Crystal record: YInCO (P63mc)

This crystal was derived from YAlCO (P63mc; itself a constructed crystal) by replacing Al by In.

Method
Structure relaxed by r2SCAN in our DFT code. Relaxed separately: the hybrid HSE06 (our DFT code), PBEsol (our DFT code) and the machine-learned potential MACE-MPA-0+D3(BJ).

Computing times, on virtual CPUs of a shared AMD EPYC server
Method | k-points | One run
r2SCAN (our DFT code) | 9×9×3 | 25 s on 1 CPU
PBEsol (our DFT code) | 9×9×3 | 17 s on 1 CPU
r2SCAN (our DFT code, second run) | 9×9×3 | 19 s on 1 CPU
MS-B86bl (VASP) | 9×9×3 | not given
TPSSh (VASP) | 5×5×2 | not given
HSE06 (our DFT code) | 5×5×2 | 64 s on 1 CPU
MACE-MPA-0+D3(BJ) | n/a | under 1 s on 1 CPU
One run is the wall time to compute the 8-atom cell from scratch, at fixed geometry with those k-points, plus any analysis of its bands, orbitals and charges, which differs between methods. Semilocal runs correct the energies, forces and stresses of TPSSh (VASP) and HSE06 (our DFT code) for a coarse k-mesh, and a single run's time leaves them out.

The formation energy's elemental references include diamond-cubic C. The HSE06 k-mesh is coarse, which can put its gap about 0.05 eV off.

Properties
Property | r2SCAN | HSE06 | PBEsol | MACE-MPA-0+D3(BJ)
Band gap (eV) | 1.44 | 1.99 | 1.14 | n/a
Formation energy (eV/atom) | −1.350 | −1.221 | −1.167 | −1.210
Volume per atom (Å³) | 15.68 | 15.54 | 15.38 | 16.10
Mean static permittivity | 20.0 | n/a | n/a | n/a
Bulk modulus (GPa) | n/a | 138 | 136 | 116
Harmonic-mean electron mass (m_e) | 0.288 | 0.298 | 0.268 | n/a
Harmonic-mean hole mass (m_e) | 0.53 | 0.52 | 0.51 | n/a
Long-wavelength refractive index | 2.74 | n/a | n/a | n/a
Shear modulus (GPa) | n/a | 78 | 71 | 53
Debye temperature from elasticity (K) | n/a | 469 | 449 | 391
Highest TO phonon at Γ (cm⁻¹) | 578 | 587 | 562 | 452

In r2SCAN the gap is direct. RPA@r2SCAN in the program VASP has no result, as it didn't converge within the allowed steps.

Stability
At 0 K, r2SCAN finds no imaginary vibration at the zone centre.

Structure
The crystal is hexagonal, P63mc (No. 186), with a = 3.603 Å, c = 11.155 Å. Its sites are C 2b (2/3, 1/3, 0.1346); O 2a (0, 0, 0.4098); In 2a (0, 0, 0.2162); Y 2b (2/3, 1/3, 0.4991). Y has 3 C at 2.57 and 3 O at 2.31 Å; In has 3 C at 2.27 and 1 O at 2.16 Å.